Relaxed crystal structures

Ca2Ga2SiO6(OH)2 (I-42m), relaxed in r2SCAN:
{"group": "I-42m", "cell": {"a": 8.935, "c": 8.91}, "sites": [["Ca", "8i", 0.1399, 0.1399, 0.3576], ["Ga", "8f", 0.2559, 0, 0], ["H", "8i", 0.1845, 0.1845, 0.6591], ["Si", "4d", 0, 0.5, 0.25], ["O", "8i", 0.1145, 0.1145, 0.6172], ["O", "8i", 0.1497, 0.1497, 0.0896], ["O", "16j", 0.0867, 0.3763, 0.8536]]}

CaSc2O4 (Pmmn), relaxed in r2SCAN:
{"group": "Pmmn", "origin": 2, "cell": {"a": 11.209, "b": 6.211, "c": 5.41}, "sites": [["Ca", "2b", 0.75, 0.25, 0.3573], ["Ca", "2a", 0.25, 0.25, 0.0284], ["Sc", "4d", 0.5, 0.5, 0.5], ["Sc", "4f", 0.519, 0.25, -0.0057], ["O", "4f", 0.4107, 0.25, 0.3088], ["O", "4f", 0.5998, 0.25, 0.6501], ["O", "8g", 0.6051, 0.5032, 0.1666]]}
